Relaxed structures from a DFT study of these cases:
- isopropoxodimethylaluminium adsorbed on a full inhibitor layer of acetic acid (bound by AcOH + OH* → C2H3O2* + H2O; 3.4 per nm²) on amorphous SiO2 with 4.1 OH per nm²
- the reaction O-H* + AlMe2(OiPr) → O-AlMe2* + iPrOH (AlMe2(OiPr) = isopropoxodimethylaluminium) at a full inhibitor layer of acetic acid (bound by AcOH + OH* → C2H3O2* + H2O; 3.4 per nm²) on amorphous SiO2 with 4.1 OH per nm²
- the reaction O-H* + AlMe2(OiPr) → O-AlMe(OiPr)* + CH4 (AlMe2(OiPr) = isopropoxodimethylaluminium) at a full inhibitor layer of acetic acid (bound by AcOH + OH* → C2H3O2* + H2O; 3.4 per nm²) on amorphous SiO2 with 4.1 OH per nm²
- the reaction [C2H3O2]* + AlMe2(OiPr) → Me* + [C2H3O2]AlMe(OiPr) (AlMe2(OiPr) = isopropoxodimethylaluminium) at a full inhibitor layer of acetic acid (bound by AcOH + OH* → C2H3O2* + H2O; 3.4 per nm²) on amorphous SiO2 with 4.1 OH per nm²
- isopropoxodimethylaluminium adsorbed on a full inhibitor layer of acetic acid (bound by AcOH + OH* → C2H3O2* + H2O; 3.4 per nm²), less one molecule per cell, on amorphous SiO2 with 4.1 OH per nm²
- the reaction O-H* + AlMe2(OiPr) → O-AlMe2* + iPrOH (AlMe2(OiPr) = isopropoxodimethylaluminium) at a full inhibitor layer of acetic acid (bound by AcOH + OH* → C2H3O2* + H2O; 3.4 per nm²), less one molecule per cell, on amorphous SiO2 with 4.1 OH per nm²
- the reaction O-H* + AlMe2(OiPr) → O-AlMe(OiPr)* + CH4 (AlMe2(OiPr) = isopropoxodimethylaluminium) at a full inhibitor layer of acetic acid (bound by AcOH + OH* → C2H3O2* + H2O; 3.4 per nm²), less one molecule per cell, on amorphous SiO2 with 4.1 OH per nm²
- the reaction [C2H3O2]* + AlMe2(OiPr) → Me* + [C2H3O2]AlMe(OiPr) (AlMe2(OiPr) = isopropoxodimethylaluminium) at a full inhibitor layer of acetic acid (bound by AcOH + OH* → C2H3O2* + H2O; 3.4 per nm²), less one molecule per cell, on amorphous SiO2 with 4.1 OH per nm²

They can include metastable forms and reference structures, such as a clean host or a free molecule. Learned potentials proposed many of the starting structures, and made any amorphous part.

A slab (AlC15H35O66Si29), relaxed in r2SCAN+rVV10 with the first 34 atoms held:
146
Lattice="12.0481 0 0 -0.1842 12.0409 0 0 0 30" pbc="T T F"
H 6.495 8.504 6
H 1.397 2.37 6.221
H 5.891 4.253 6.189
H 11.44 11.547 6.235
O 0.269 11.591 6.618
O 0.771 2.226 6.933
O 8.161 3.645 7.092
H 10.633 4.226 7.212
Si 6.606 3.958 7.436
Si 6.571 8.685 7.449
Si 0.771 0.764 7.654
O 7.192 10.182 7.744
H 2.94 4.14 7.884
Si 9.444 3.98 8.027
O 5.941 2.668 8.148
O 7.549 7.546 8.092
O 5.076 8.57 8.086
O 2.237 0.405 8.21
O 6.488 5.182 8.481
O 9.145 0.083 8.704
O 11.695 0.874 8.784
O 9.067 5.368 8.81
O 3.884 10.753 8.875
O 9.703 2.679 8.951
Si 7.654 6.183 8.968
Si 7.948 10.878 9.001
Si 3.326 0.06 9.346
Si 10.2 1.178 9.301
Si 4.285 9.267 9.312
O 8.806 9.659 9.647
O 2.968 8.441 9.835
O 6.863 11.426 10.101
O 5.329 9.28 10.562
O 2.308 11.819 10.685
Si 3.004 4.295 9.331
O 2.995 5.889 9.478
O 4.473 1.164 9.66
Si 5.355 2.519 9.658
O 4.377 3.75 9.988
O 1.799 3.57 10.139
O 7.305 6.46 10.515
Si 2.839 7.025 10.586
O 6.539 2.636 10.773
O 10.337 1.104 10.908
Si 9.197 9.479 11.216
O 1.405 6.788 11.309
O 10.68 10.005 11.495
O 11.745 3.277 11.573
O 4.129 7.037 11.588
Si 1.319 3.307 11.668
O 9.011 7.966 11.734
Si 7.109 11.492 11.706
O 9.047 3.179 11.766
Si 10.462 2.372 11.925
Si 7.671 7.082 11.95
Si 4.973 8.4 11.924
Si 7.603 2.462 11.976
Si 1.998 0.285 12.135
O 7.92 0.881 12.079
O 8.177 10.368 12.092
O 1.974 1.918 12.218
O 0.302 11.824 12.3
O 6.412 7.95 12.516
O 1.75 4.571 12.615
O 5.862 11.297 12.728
Si 1.208 6.101 12.781
Si 11.419 10.623 12.791
O 4.011 9.246 12.902
O 7.985 5.919 13.014
O 2.751 11.583 13.225
O 10.732 1.833 13.423
O 11.742 6.068 13.394
O 0.233 9.384 13.364
O 7.06 2.855 13.46
O 1.943 7.22 13.717
O 10.334 11.26 13.849
H 5.195 5.296 14.028
Si 3.347 10.274 13.97
Si 1.142 8.49 14.363
Si 5.868 11.393 14.359
Si 10.24 0.708 14.453
Si 8.548 5.689 14.506
O 9.222 4.23 14.592
O 6.164 0.867 14.845
O 8.712 1.079 14.834
Si 7.35 1.959 14.791
O 7.185 10.475 14.845
Si 11.273 6.514 14.897
O 9.687 6.809 14.867
O 2.282 9.487 14.909
C 4.985 5.715 15.017
H 4.067 6.295 14.988
O 4.525 10.769 14.951
O 0.97 0.126 15.255
C 6.137 6.558 15.441
O 0.067 7.822 15.394
H 9.44 3.893 15.49
O 1.568 4.919 15.542
O 7.309 5.837 15.56
H 9.429 9.618 15.632
H 4.877 4.864 15.694
O 6.111 7.73 15.692
O 10.98 0.765 15.931
O 11.468 5.323 16.029
O 7.129 2.85 16.144
C 7.509 10.39 16.118
C 0.176 0.269 16.151
C 0.6 4.683 16.222
C 8.696 9.568 16.435
H 8.35 8.533 16.5
H 4.612 1.656 16.825
O 9.139 3.279 17.047
O 6.818 10.978 16.952
H 11.693 3.071 17.22
C 7.933 3.2 17.174
C 0.526 3.702 17.342
H 2.97 1.375 17.415
H 1.441 3.118 17.384
H 9.116 9.869 17.393
C 0.222 11.962 17.582
C 4.004 1.551 17.724
H 1.229 11.578 17.713
H 11.533 11.218 17.891
H 4.204 11.511 17.998
H 9.303 0.56 18.165
H 0.237 0.794 18.215
H 6.378 4.183 18.203
H 4.046 2.488 18.288
H 0.389 4.246 18.279
C 7.178 3.472 18.416
C 4.519 0.401 18.579
H 6.696 2.536 18.735
Al 6.906 11.389 18.838
O 5.887 0.606 18.863
C 8.894 0.106 19.076
H 7.843 3.855 19.183
H 5.452 9.304 19.276
H 7.15 8.88 19.417
H 9.438 11.405 19.421
C 6.419 9.666 19.641
H 2.672 0.126 19.701
H 8.884 0.895 19.835
C 3.74 0.271 19.881
H 3.871 1.178 20.476
H 3.926 11.466 20.462
H 6.346 9.718 20.732

A slab (AlC15H35O66Si29), relaxed in r2SCAN+rVV10 with the first 34 atoms held:
146
Lattice="12.0481 0 0 -0.1842 12.0409 0 0 0 30" pbc="T T F"
H 6.495 8.504 6
H 1.397 2.37 6.221
H 5.891 4.253 6.189
H 11.44 11.547 6.236
O 0.269 11.591 6.618
O 0.771 2.226 6.933
O 8.161 3.645 7.092
H 10.633 4.226 7.212
Si 6.606 3.958 7.436
Si 6.571 8.685 7.449
Si 0.771 0.764 7.654
O 7.192 10.182 7.744
H 2.94 4.14 7.884
Si 9.444 3.98 8.027
O 5.941 2.668 8.148
O 7.549 7.546 8.092
O 5.076 8.57 8.086
O 2.237 0.405 8.21
O 6.488 5.182 8.481
O 9.145 0.083 8.704
O 11.695 0.874 8.784
O 9.067 5.368 8.81
O 3.884 10.753 8.875
O 9.703 2.679 8.951
Si 7.654 6.183 8.968
Si 7.948 10.878 9.001
Si 3.326 0.06 9.346
Si 10.2 1.178 9.301
Si 4.285 9.267 9.312
O 8.806 9.659 9.647
O 2.968 8.441 9.835
O 6.863 11.426 10.101
O 5.329 9.28 10.562
O 2.308 11.819 10.685
Si 3.002 4.295 9.33
O 2.989 5.89 9.476
O 4.473 1.164 9.659
Si 5.354 2.519 9.659
O 4.376 3.75 9.987
O 1.796 3.572 10.138
O 7.306 6.46 10.515
Si 2.838 7.025 10.586
O 6.535 2.636 10.779
O 10.333 1.104 10.909
Si 9.196 9.479 11.216
O 1.405 6.79 11.313
O 10.678 10.007 11.492
O 11.743 3.274 11.573
O 4.132 7.032 11.582
Si 1.316 3.307 11.668
O 9.011 7.966 11.733
Si 7.108 11.491 11.707
O 9.044 3.178 11.766
Si 10.459 2.37 11.926
Si 4.973 8.396 11.922
Si 7.6 2.462 11.982
Si 7.672 7.08 11.95
Si 1.998 0.287 12.135
O 7.914 0.88 12.088
O 8.178 10.369 12.092
O 1.975 1.919 12.215
O 0.303 11.822 12.291
O 6.412 7.949 12.516
O 1.744 4.573 12.615
O 5.861 11.285 12.726
Si 1.204 6.103 12.784
Si 11.418 10.626 12.787
O 4.004 9.235 12.9
O 7.988 5.92 13.014
O 2.757 11.58 13.216
O 10.724 1.835 13.425
O 11.738 6.073 13.397
O 0.231 9.386 13.359
O 7.068 2.855 13.47
O 1.94 7.223 13.72
O 10.346 11.264 13.857
H 5.178 5.373 14.022
Si 3.347 10.272 13.963
Si 1.137 8.493 14.362
Si 5.87 11.385 14.357
Si 10.251 0.711 14.465
Si 8.539 5.696 14.513
O 9.205 4.238 14.62
O 6.166 0.86 14.836
Si 7.354 1.95 14.796
O 7.204 10.489 14.848
O 8.724 1.079 14.859
H 4.076 6.444 14.938
Si 11.266 6.521 14.898
O 9.68 6.815 14.871
O 2.272 9.499 14.906
O 4.529 10.756 14.943
C 4.965 5.821 14.997
O 1.014 0.387 15.13
C 6.146 6.616 15.438
O 0.062 7.828 15.393
H 9.392 3.909 15.533
O 1.56 4.911 15.531
O 7.287 5.851 15.552
H 4.799 4.992 15.687
O 6.158 7.784 15.708
H 9.389 9.591 15.67
O 11.009 0.765 15.939
O 11.467 5.332 16.034
C 0.269 0.419 16.077
C 7.466 10.375 16.133
O 7.123 2.815 16.167
C 0.593 4.682 16.216
C 8.679 9.611 16.494
H 8.358 8.585 16.695
O 6.704 10.907 16.942
O 9.108 3.342 17.07
C 7.917 3.143 17.208
H 1.409 3.077 17.34
H 11.656 3.109 17.255
C 0.521 3.701 17.336
H 9.116 10.022 17.402
C 0.639 0.073 17.479
H 1.72 0.008 17.575
H 0.014 11.142 17.718
H 0.218 0.789 18.182
H 4.766 0.634 18.259
H 0.453 4.249 18.279
H 6.159 3.515 18.355
H 3.92 11.051 18.383
C 7.192 3.205 18.497
H 10.045 1.412 18.684
H 6.364 8.432 18.746
Al 6.439 11.003 18.847
C 4.626 11.75 18.846
H 7.2 2.18 18.903
H 7.717 3.856 19.19
O 7.834 0.144 19.282
C 6.791 9.16 19.445
H 7.856 8.923 19.54
H 9.414 11.13 19.492
C 9.93 1.187 19.746
H 4.244 11.982 19.845
C 8.88 11.991 19.937
H 10.916 1.05 20.195
H 9.457 2.049 20.224
H 6.341 8.952 20.421
C 8.665 11.693 21.414
H 8.064 10.791 21.541
H 8.318 0.486 21.88
H 9.615 11.55 21.935

A slab (AlC15H35O66Si29), relaxed in r2SCAN+rVV10 with the first 34 atoms held:
146
Lattice="12.0481 0 0 -0.1842 12.0409 0 0 0 30" pbc="T T F"
H 6.495 8.504 6
H 1.397 2.37 6.221
H 5.891 4.253 6.189
H 11.44 11.547 6.235
O 0.269 11.591 6.618
O 0.771 2.226 6.933
O 8.161 3.645 7.092
H 10.633 4.226 7.212
Si 6.606 3.958 7.436
Si 6.571 8.685 7.449
Si 0.771 0.764 7.654
O 7.192 10.182 7.744
H 2.94 4.14 7.884
Si 9.444 3.98 8.027
O 5.941 2.668 8.148
O 7.549 7.546 8.092
O 5.076 8.57 8.086
O 2.237 0.405 8.21
O 6.488 5.182 8.481
O 9.145 0.083 8.704
O 11.695 0.874 8.784
O 9.067 5.368 8.81
O 3.884 10.753 8.875
O 9.703 2.679 8.951
Si 7.654 6.183 8.968
Si 7.948 10.878 9.001
Si 3.326 0.06 9.346
Si 10.2 1.178 9.301
Si 4.285 9.267 9.312
O 8.806 9.659 9.647
O 2.968 8.441 9.835
O 6.863 11.426 10.101
O 5.329 9.28 10.562
O 2.308 11.819 10.685
Si 3.003 4.296 9.33
O 2.985 5.891 9.473
O 4.472 1.165 9.66
Si 5.355 2.52 9.66
O 4.377 3.753 9.987
O 1.799 3.57 10.141
O 7.321 6.449 10.524
Si 2.836 7.025 10.585
O 6.536 2.636 10.779
O 10.34 1.105 10.908
Si 9.194 9.475 11.218
O 1.404 6.784 11.314
O 10.68 9.998 11.494
O 11.745 3.28 11.574
O 4.129 7.031 11.58
Si 1.319 3.307 11.67
O 9.012 7.964 11.745
Si 7.11 11.495 11.703
O 9.048 3.18 11.763
Si 10.463 2.373 11.924
Si 4.971 8.393 11.919
Si 7.604 2.464 11.979
Si 7.67 7.078 11.965
Si 2.002 0.284 12.137
O 7.924 0.882 12.079
O 8.176 10.37 12.09
O 1.972 1.916 12.22
O 0.31 11.812 12.304
O 6.409 7.954 12.504
O 1.75 4.568 12.622
O 5.851 11.313 12.713
Si 1.217 6.1 12.789
Si 11.424 10.612 12.79
O 4.005 9.243 12.894
O 7.98 5.929 13.049
O 2.763 11.589 13.227
O 10.735 1.829 13.42
O 11.754 6.061 13.415
O 0.236 9.372 13.366
O 7.074 2.852 13.47
O 1.954 7.219 13.722
O 10.346 11.252 13.852
Si 3.353 10.273 13.962
Si 5.87 11.401 14.343
Si 10.25 0.701 14.448
Si 1.152 8.486 14.366
Si 8.575 5.673 14.521
O 9.261 4.217 14.567
O 6.159 0.869 14.85
O 8.72 1.058 14.832
Si 7.361 1.945 14.791
O 7.226 10.528 14.795
Si 11.294 6.506 14.92
O 9.704 6.793 14.907
O 2.288 9.491 14.91
O 4.544 10.748 14.943
O 0.996 0.18 15.25
O 0.084 7.82 15.408
O 6.77 7.827 15.429
H 9.482 3.865 15.458
H 9.191 9.148 15.471
O 1.608 4.95 15.585
O 7.354 5.678 15.646
O 10.989 0.762 15.93
C 6.536 6.733 15.882
C 0.202 0.304 16.147
O 11.497 5.317 16.056
C 7.561 10.389 16.054
O 7.178 2.8 16.174
C 0.64 4.7 16.259
C 8.852 9.719 16.328
H 4.87 5.492 16.356
H 9.577 10.501 16.572
C 5.371 6.38 16.744
H 4.684 7.22 16.794
O 6.828 10.864 16.927
H 4.754 1.581 17.015
O 9.219 3.198 17.019
C 8.023 3.076 17.192
H 8.75 9.084 17.207
H 11.751 3.081 17.262
H 1.499 3.152 17.431
C 0.576 3.724 17.383
H 3.091 1.344 17.561
C 0.264 12.014 17.581
H 5.729 6.148 17.749
H 1.279 11.65 17.706
C 4.127 1.443 17.896
H 11.593 11.26 17.907
H 4.221 11.372 18.028
H 0.271 0.85 18.206
H 0.43 4.271 18.317
H 9.277 0.407 18.387
H 6.487 3.891 18.384
H 4.206 2.334 18.526
C 7.326 3.202 18.491
C 4.571 0.212 18.675
H 6.892 2.227 18.756
Al 6.921 11.086 18.832
O 5.942 0.328 18.993
H 7.04 8.504 19.065
H 5.366 9.044 19.09
H 9.484 10.956 19.245
C 8.743 11.759 19.166
H 8.015 3.542 19.258
C 6.375 9.293 19.437
H 2.509 11.995 19.751
C 3.765 0.03 19.954
H 8.972 0.271 20.11
H 6.366 9.199 20.528
H 3.897 11.168 20.479
H 3.932 0.884 20.615

A slab (C10H22O65Si29), relaxed in r2SCAN+rVV10 with the first 34 atoms held:
126
Lattice="12.0481 0 0 -0.1842 12.0409 0 0 0 27.5" pbc="T T F"
H 6.495 8.504 6
H 1.397 2.37 6.221
H 5.891 4.253 6.189
H 11.44 11.547 6.235
O 0.269 11.591 6.618
O 0.771 2.226 6.933
O 8.161 3.645 7.092
H 10.633 4.226 7.212
Si 6.606 3.958 7.436
Si 6.571 8.685 7.449
Si 0.771 0.764 7.654
O 7.192 10.182 7.743
H 2.94 4.14 7.884
Si 9.444 3.98 8.027
O 5.941 2.668 8.148
O 7.549 7.546 8.092
O 5.076 8.57 8.086
O 2.237 0.405 8.21
O 6.488 5.182 8.481
O 9.145 0.083 8.704
O 11.695 0.874 8.784
O 9.067 5.368 8.81
O 3.884 10.753 8.875
O 9.703 2.679 8.951
Si 7.654 6.183 8.968
Si 7.948 10.878 9
Si 3.326 0.06 9.347
Si 10.2 1.178 9.301
Si 4.285 9.267 9.312
O 8.806 9.659 9.647
O 2.968 8.441 9.835
O 6.863 11.426 10.101
O 5.329 9.28 10.562
O 2.308 11.819 10.685
Si 3.005 4.297 9.329
O 3.003 5.891 9.473
O 4.473 1.164 9.659
Si 5.353 2.519 9.656
O 4.375 3.748 9.989
O 1.797 3.576 10.136
O 7.307 6.46 10.516
Si 2.845 7.025 10.583
O 6.544 2.645 10.761
O 10.337 1.104 10.908
Si 9.2 9.482 11.215
O 1.408 6.783 11.3
O 10.686 10.005 11.487
O 11.747 3.278 11.572
O 4.132 7.039 11.587
Si 1.32 3.308 11.666
O 9.013 7.969 11.732
Si 7.103 11.488 11.713
O 9.05 3.179 11.761
Si 10.464 2.372 11.923
Si 7.675 7.084 11.95
Si 4.975 8.403 11.928
Si 7.602 2.468 11.965
Si 2.001 0.284 12.137
O 7.906 0.885 12.076
O 8.188 10.376 12.091
O 1.974 1.918 12.214
O 0.306 11.819 12.304
O 6.413 7.947 12.52
O 1.755 4.571 12.614
O 5.872 11.272 12.744
Si 1.213 6.102 12.773
Si 11.417 10.621 12.788
O 4.01 9.244 12.907
O 7.997 5.92 13.011
O 2.755 11.586 13.225
O 10.734 1.834 13.421
O 7.055 2.878 13.442
O 11.748 6.067 13.387
O 0.22 9.378 13.369
O 1.947 7.225 13.706
H 5.409 5.311 13.782
O 10.334 11.262 13.844
Si 3.356 10.28 13.974
Si 10.223 0.707 14.441
Si 1.145 8.49 14.359
Si 5.886 11.384 14.385
Si 8.543 5.697 14.511
O 9.197 4.229 14.612
H 4.102 6.104 14.711
O 6.125 0.89 14.801
O 8.698 1.096 14.807
Si 7.327 1.954 14.757
C 5.065 5.604 14.776
Si 11.282 6.51 14.89
O 9.698 6.798 14.872
O 2.274 9.499 14.904
O 7.17 10.5 14.915
O 4.523 10.774 14.96
O 0.972 0.269 15.233
H 4.968 4.683 15.354
C 6.073 6.493 15.423
O 0.081 7.809 15.395
H 9.427 3.9 15.506
O 1.592 4.925 15.527
O 7.316 5.901 15.567
H 9.41 9.566 15.705
O 10.948 0.763 15.931
O 5.881 7.593 15.852
O 11.485 5.301 16.01
C 0.177 0.359 16.134
O 7.117 2.842 16.126
C 0.617 4.661 16.186
C 7.577 10.526 16.217
H 8.192 8.531 16.429
C 8.646 9.524 16.481
O 7.097 11.285 17.021
O 9.112 3.224 17.082
H 11.683 3.043 17.152
C 7.91 3.094 17.178
H 1.433 3.02 17.258
C 0.54 3.638 17.269
H 9.072 9.685 17.467
C 0.448 0.02 17.563
H 1.333 11.969 17.728
H 11.833 11.102 17.777
H 0.001 0.757 18.229
H 0.457 4.151 18.23
H 6.383 4.002 18.321
C 7.139 3.225 18.445
H 6.614 2.288 18.639
H 7.802 3.47 19.268

A slab (C10H22O65Si29), relaxed in r2SCAN+rVV10 with the first 34 atoms held:
126
Lattice="12.0481 0 0 -0.1842 12.0409 0 0 0 27.5" pbc="T T F"
H 6.495 8.504 6
H 1.397 2.37 6.221
H 5.891 4.253 6.189
H 11.44 11.547 6.235
O 0.269 11.591 6.618
O 0.771 2.226 6.933
O 8.161 3.645 7.092
H 10.633 4.226 7.212
Si 6.606 3.958 7.436
Si 6.571 8.685 7.449
Si 0.771 0.764 7.654
O 7.192 10.182 7.743
H 2.94 4.14 7.884
Si 9.444 3.98 8.027
O 5.941 2.668 8.148
O 7.549 7.546 8.092
O 5.076 8.57 8.086
O 2.237 0.405 8.21
O 6.488 5.182 8.481
O 9.145 0.083 8.704
O 11.695 0.874 8.784
O 9.067 5.368 8.81
O 3.884 10.753 8.875
O 9.703 2.679 8.951
Si 7.654 6.183 8.968
Si 7.948 10.878 9
Si 3.326 0.06 9.347
Si 10.2 1.178 9.301
Si 4.285 9.267 9.312
O 8.806 9.659 9.647
O 2.968 8.441 9.835
O 6.863 11.426 10.101
O 5.329 9.28 10.562
O 2.308 11.819 10.685
Si 3.013 4.297 9.328
O 3.018 5.893 9.459
O 4.471 1.162 9.658
Si 5.356 2.514 9.656
O 4.381 3.745 9.992
O 1.802 3.588 10.14
O 7.306 6.45 10.52
Si 2.849 7.02 10.573
O 6.548 2.617 10.759
O 10.345 1.116 10.909
Si 9.188 9.472 11.219
O 1.411 6.77 11.283
O 10.664 10.016 11.511
O 11.748 3.293 11.569
O 4.133 7.031 11.58
Si 1.323 3.318 11.667
O 9.003 7.957 11.735
Si 7.107 11.487 11.71
O 9.042 3.189 11.766
Si 10.462 2.39 11.917
Si 4.969 8.397 11.92
Si 7.605 2.45 11.967
Si 7.658 7.076 11.958
Si 1.998 0.291 12.134
O 7.938 0.872 12.078
O 8.166 10.355 12.092
O 1.973 1.925 12.211
O 0.305 11.825 12.309
O 6.406 7.957 12.52
O 1.759 4.575 12.623
O 5.866 11.295 12.735
Si 1.221 6.111 12.766
Si 11.392 10.649 12.806
O 3.993 9.247 12.882
O 7.962 5.924 13.045
O 2.763 11.603 13.225
O 10.713 1.882 13.428
O 7.041 2.844 13.435
O 11.757 6.07 13.379
O 0.184 9.407 13.406
O 1.942 7.254 13.682
O 10.318 11.319 13.856
Si 3.355 10.284 13.954
Si 1.14 8.507 14.356
Si 5.901 11.359 14.376
Si 10.209 0.764 14.461
Si 8.493 5.831 14.559
H 5.163 4.12 14.687
Si 7.293 1.98 14.797
O 9.02 4.321 14.823
O 9.719 6.877 14.803
O 6.151 0.843 14.853
O 8.702 1.172 14.881
Si 11.287 6.529 14.875
O 2.271 9.518 14.894
O 7.227 10.497 14.855
O 4.543 10.73 14.941
O 1.006 0.454 15.173
H 4.445 2.658 15.346
O 0.103 7.804 15.404
O 7.231 6.303 15.529
C 4.818 3.65 15.61
O 1.571 4.985 15.568
H 9.163 9.098 15.562
H 9.287 4.201 15.744
O 10.976 0.821 15.935
H 4.012 4.236 16.041
O 11.443 5.306 15.987
C 0.233 0.476 16.096
O 7.078 2.894 16.13
C 0.591 4.716 16.219
C 7.515 10.34 16.179
C 8.848 9.704 16.406
H 9.575 10.509 16.541
C 5.948 3.532 16.587
C 7.465 6.351 16.876
O 6.762 10.709 17.042
H 11.74 3.055 17.188
H 5.393 6.718 17.213
C 0.527 3.74 17.344
O 8.497 5.928 17.336
H 8.827 9.121 17.326
H 1.466 3.201 17.426
C 0.56 0.11 17.506
H 1.637 0.088 17.644
C 6.357 6.996 17.633
H 6.455 8.082 17.55
O 5.944 3.968 17.702
H -0.026 11.152 17.699
H 0.081 0.788 18.211
H 0.322 4.28 18.271
H 6.418 6.707 18.678

A slab (AlC12H27O65Si29), relaxed in r2SCAN+rVV10 with the first 34 atoms held:
134
Lattice="12.0481 0 0 -0.1842 12.0409 0 0 0 30" pbc="T T F"
H 6.495 8.504 6
H 1.397 2.37 6.221
H 5.891 4.253 6.189
H 11.44 11.547 6.235
O 0.269 11.591 6.618
O 0.771 2.226 6.933
O 8.161 3.645 7.092
H 10.633 4.226 7.212
Si 6.606 3.958 7.436
Si 6.571 8.685 7.449
Si 0.771 0.764 7.654
O 7.192 10.182 7.744
H 2.94 4.14 7.884
Si 9.444 3.98 8.027
O 5.941 2.668 8.148
O 7.549 7.546 8.092
O 5.076 8.57 8.086
O 2.237 0.405 8.21
O 6.488 5.182 8.481
O 9.145 0.083 8.704
O 11.695 0.874 8.784
O 9.067 5.368 8.81
O 3.884 10.753 8.875
O 9.703 2.679 8.951
Si 7.654 6.183 8.968
Si 7.948 10.878 9.001
Si 3.326 0.06 9.346
Si 10.2 1.178 9.301
Si 4.285 9.267 9.312
O 8.806 9.659 9.647
O 2.968 8.441 9.835
O 6.863 11.426 10.101
O 5.329 9.28 10.562
O 2.308 11.819 10.685
Si 3.012 4.299 9.325
O 3.028 5.895 9.445
O 4.472 1.162 9.656
Si 5.353 2.515 9.656
O 4.376 3.744 9.991
O 1.797 3.601 10.141
O 7.316 6.435 10.529
Si 2.851 7.016 10.564
O 6.537 2.621 10.767
O 10.327 1.11 10.912
Si 9.196 9.474 11.219
O 1.406 6.766 11.256
O 10.668 10.024 11.518
O 11.742 3.278 11.561
O 4.134 7.023 11.573
O 9.03 3.193 11.742
Si 1.315 3.323 11.666
O 9 7.96 11.733
Si 7.106 11.48 11.707
Si 10.446 2.391 11.911
Si 4.962 8.396 11.914
Si 7.594 2.462 11.975
Si 7.659 7.075 11.966
Si 1.993 0.298 12.133
O 7.896 0.876 12.108
O 8.184 10.367 12.09
O 1.98 1.934 12.209
O 0.292 11.852 12.308
O 6.4 7.959 12.515
O 1.729 4.587 12.623
Si 1.195 6.129 12.743
O 5.86 11.217 12.704
Si 11.369 10.687 12.818
O 3.963 9.231 12.866
O 7.952 5.949 13.091
O 2.752 11.601 13.225
O 11.719 6.119 13.324
O 10.659 1.923 13.44
O 7.068 2.891 13.449
O 0.158 9.454 13.442
O 1.915 7.279 13.652
O 10.279 11.37 13.844
Si 3.342 10.274 13.944
Si 5.899 11.311 14.34
Si 1.118 8.522 14.355
Si 10.162 0.804 14.479
Si 8.398 6.019 14.645
O 6.118 0.813 14.741
H 4.306 2.765 14.742
H 5.154 4.298 14.714
Si 7.226 1.982 14.796
Si 11.251 6.561 14.827
O 9.703 6.988 14.752
O 8.662 1.23 14.93
O 2.267 9.511 14.896
O 7.244 10.52 14.869
O 4.547 10.688 14.922
O 0.967 0.437 15.18
C 4.606 3.614 15.365
O 8.639 4.671 15.42
O 7.133 6.864 15.404
O 0.095 7.8 15.396
O 1.541 5.042 15.513
H 9.331 9.318 15.637
H 4.532 7.009 15.733
H 3.709 4.085 15.757
O 10.946 0.852 15.94
O 11.396 5.287 15.878
C 0.199 0.499 16.106
O 6.772 2.815 16.117
C 0.553 4.731 16.136
C 7.458 10.213 16.186
C 6.439 6.459 16.449
C 5.47 3.117 16.482
C 8.879 9.857 16.466
C 5.137 7.145 16.633
H 9.431 10.79 16.607
H 5.309 8.219 16.742
O 6.579 10.261 17.004
H 11.66 3.12 17.162
Al 8.607 4.769 17.23
O 6.835 5.576 17.221
H 1.412 3.159 17.279
C 0.498 3.748 17.254
H 9.672 7.192 17.396
H 8.934 9.287 17.39
C 0.526 0.178 17.527
H 4.621 6.748 17.501
H 9.177 2.278 17.572
O 5.137 3.003 17.623
H 1.601 0.224 17.682
H 0.004 11.198 17.726
C 9.52 6.323 18.041
H -0.007 0.834 18.214
C 8.82 3.094 18.208
H 0.399 4.298 18.194
H 10.506 6.045 18.425
H 7.872 2.755 18.633
H 8.941 6.671 18.904
H 9.53 3.207 19.034
